Relaxed structures: WTlOBr4

In WTlOBr4, one O atom in 4 was replaced by N, P or S. All runs used one cell of 28 atoms, in which the atoms and the lattice relaxed.

WTlOBr4 (P-1), relaxed in r2SCAN+rVV10:
{"group": "P-1", "cell": {"a": 3.782, "b": 6.755, "c": 7.774, "alpha": 107.46, "beta": 90.01, "gamma": 106.24}, "sites": [["Br", "2i", 0.3532, 0.7063, 0.1968], ["Br", "2i", 0.3598, 0.7191, 0.6601], ["O", "1b", 0, 0, 0.5], ["Tl", "1a", 0, 0, 0], ["W", "1f", 0.5, 0, 0.5]]}

WTlOBr4 (P-1), relaxed in rVV10:
{"group": "P-1", "cell": {"a": 3.83, "b": 6.766, "c": 7.88, "alpha": 72.27, "beta": 89.99, "gamma": 73.59}, "sites": [["Br", "2i", 0.3507, 0.2993, 0.1944], ["Br", "2i", 0.3574, 0.2856, 0.6597], ["O", "1b", 0, 0, 0.5], ["Tl", "1a", 0, 0, 0], ["W", "1f", 0.5, 0, 0.5]]}

N substituting for O in WTlOBr4 (P-1), 1 in 4, relaxed in r2SCAN+rVV10:
{"group": "P-1", "cell": {"a": 8.615, "b": 8.618, "c": 11.524, "alpha": 85.14, "beta": 77.88, "gamma": 60.25}, "sites": [["Br", "2i", 0.0764, 0.6173, 0.5892], ["Br", "2i", 0.0769, 0.7626, 0.0191], ["Br", "2i", 0.1673, 0.1377, 0.657], ["Br", "2i", 0.1768, 0.9863, 0.2308], ["Br", "2i", 0.327, 0.369, 0.8395], ["Br", "2i", 0.3338, 0.5076, 0.2727], ["Br", "2i", 0.4162, 0.8862, 0.9067], ["Br", "2i", 0.42, 0.7414, 0.4772], ["N", "1e", 0.5, 0.5, 0], ["O", "1b", 0, 0, 0.5], ["O", "2i", 0.2433, 0.7554, 0.7457], ["Tl", "2i", 0.1238, 0.3731, 0.1283], ["Tl", "2i", 0.3748, 0.1237, 0.3777], ["W", "2i", 0.1254, 0.8743, 0.6263], ["W", "2i", 0.379, 0.6208, 0.8799]]}

N substituting for O in WTlOBr4 (P-1), 1 in 4, relaxed in rVV10:
{"group": "P-1", "cell": {"a": 8.665, "b": 8.697, "c": 11.623, "alpha": 97.78, "beta": 94.24, "gamma": 119.54}, "sites": [["Br", "2i", 0.1917, 0.0783, 0.9122], ["Br", "2i", 0.1929, 0.8348, 0.1585], ["Br", "2i", 0.1937, 0.3288, 0.662], ["Br", "2i", 0.1951, 0.5856, 0.4086], ["Br", "2i", 0.3381, 0.8213, 0.7294], ["Br", "2i", 0.3399, 0.5781, 0.9759], ["Br", "2i", 0.3404, 0.0747, 0.4792], ["Br", "2i", 0.3423, 0.3315, 0.2261], ["N", "1h", 0.5, 0.5, 0.5], ["O", "1d", 0.5, 0, 0], ["O", "2i", 0.499, 0.2435, 0.7542], ["Tl", "2i", 0.0003, 0.6243, 0.877], ["Tl", "2i", 0.002, 0.8754, 0.6275], ["W", "2i", 0.4996, 0.1253, 0.8737], ["W", "2i", 0.4997, 0.3788, 0.6201]]}

P substituting for O in WTlOBr4 (P-1), 1 in 4, relaxed in r2SCAN+rVV10:
{"group": "P-1", "cell": {"a": 8.569, "b": 8.575, "c": 11.922, "alpha": 86.18, "beta": 75.54, "gamma": 62.28}, "sites": [["Br", "2i", 0.0536, 0.7742, 0.0069], ["Br", "2i", 0.0536, 0.6301, 0.5912], ["Br", "2i", 0.1546, 0.1505, 0.6528], ["Br", "2i", 0.1956, 0.9725, 0.2311], ["Br", "2i", 0.2982, 0.3876, 0.8213], ["Br", "2i", 0.3517, 0.4895, 0.2933], ["Br", "2i", 0.3982, 0.9071, 0.8896], ["Br", "2i", 0.4121, 0.7465, 0.4771], ["O", "1b", 0, 0, 0.5], ["O", "2i", 0.223, 0.7731, 0.7372], ["P", "1e", 0.5, 0.5, 0], ["Tl", "2i", 0.1509, 0.3712, 0.1236], ["Tl", "2i", 0.3841, 0.1117, 0.3799], ["W", "2i", 0.1111, 0.8852, 0.6254], ["W", "2i", 0.3589, 0.638, 0.8631]]}

P substituting for O in WTlOBr4 (P-1), 1 in 4, relaxed in rVV10:
{"group": "P-1", "cell": {"a": 8.608, "b": 8.699, "c": 12.001, "alpha": 75.72, "beta": 86.87, "gamma": 61.98}, "sites": [["Br", "2i", 0.0073, 0.1513, 0.2058], ["Br", "2i", 0.1168, 0.199, 0.6802], ["Br", "2i", 0.1255, 0.5561, 0.0904], ["Br", "2i", 0.243, 0.9141, 0.9763], ["Br", "2i", 0.2762, 0.5527, 0.5098], ["Br", "2i", 0.3445, 0.3478, 0.8452], ["Br", "2i", 0.4109, 0.8975, 0.3925], ["Br", "2i", 0.4688, 0.6973, 0.7286], ["O", "1e", 0.5, 0.5, 0], ["O", "2i", 0.2733, 0.7234, 0.2382], ["P", "1b", 0, 0, 0.5], ["Tl", "2i", 0.1292, 0.3501, 0.3763], ["Tl", "2i", 0.3884, 0.1148, 0.1207], ["W", "2i", 0.1392, 0.858, 0.3624], ["W", "2i", 0.386, 0.6106, 0.1255]]}

S substituting for O in WTlOBr4 (P-1), 1 in 4, relaxed in r2SCAN+rVV10:
{"group": "P-1", "cell": {"a": 8.575, "b": 8.583, "c": 11.834, "alpha": 86.01, "beta": 75.97, "gamma": 61.88}, "sites": [["Br", "2i", 0.055, 0.7737, 0.008], ["Br", "2i", 0.0571, 0.6286, 0.5909], ["Br", "2i", 0.156, 0.1483, 0.6537], ["Br", "2i", 0.1921, 0.9746, 0.2307], ["Br", "2i", 0.3009, 0.3854, 0.8228], ["Br", "2i", 0.3492, 0.4912, 0.2919], ["Br", "2i", 0.4002, 0.9059, 0.891], ["Br", "2i", 0.4129, 0.7457, 0.4772], ["O", "1b", 0, 0, 0.5], ["O", "2i", 0.2277, 0.769, 0.7395], ["S", "1e", 0.5, 0.5, 0], ["Tl", "2i", 0.148, 0.3721, 0.1234], ["Tl", "2i", 0.3832, 0.1131, 0.379], ["W", "2i", 0.1131, 0.8837, 0.6254], ["W", "2i", 0.3591, 0.6384, 0.8629]]}

S substituting for O in WTlOBr4 (P-1), 1 in 4, relaxed in rVV10:
{"group": "P-1", "cell": {"a": 8.619, "b": 8.707, "c": 11.926, "alpha": 76.14, "beta": 86.72, "gamma": 61.56}, "sites": [["Br", "2i", 0.0057, 0.154, 0.2075], ["Br", "2i", 0.1192, 0.1961, 0.6788], ["Br", "2i", 0.124, 0.5597, 0.0904], ["Br", "2i", 0.2419, 0.9152, 0.977], ["Br", "2i", 0.2755, 0.5538, 0.5106], ["Br", "2i", 0.3468, 0.3465, 0.8441], ["Br", "2i", 0.4096, 0.8995, 0.3939], ["Br", "2i", 0.4709, 0.6935, 0.728], ["O", "1e", 0.5, 0.5, 0], ["O", "2i", 0.269, 0.7283, 0.2408], ["S", "1b", 0, 0, 0.5], ["Tl", "2i", 0.1282, 0.3513, 0.3772], ["Tl", "2i", 0.3877, 0.1155, 0.1218], ["W", "2i", 0.1403, 0.8571, 0.3614], ["W", "2i", 0.3849, 0.612, 0.1253]]}
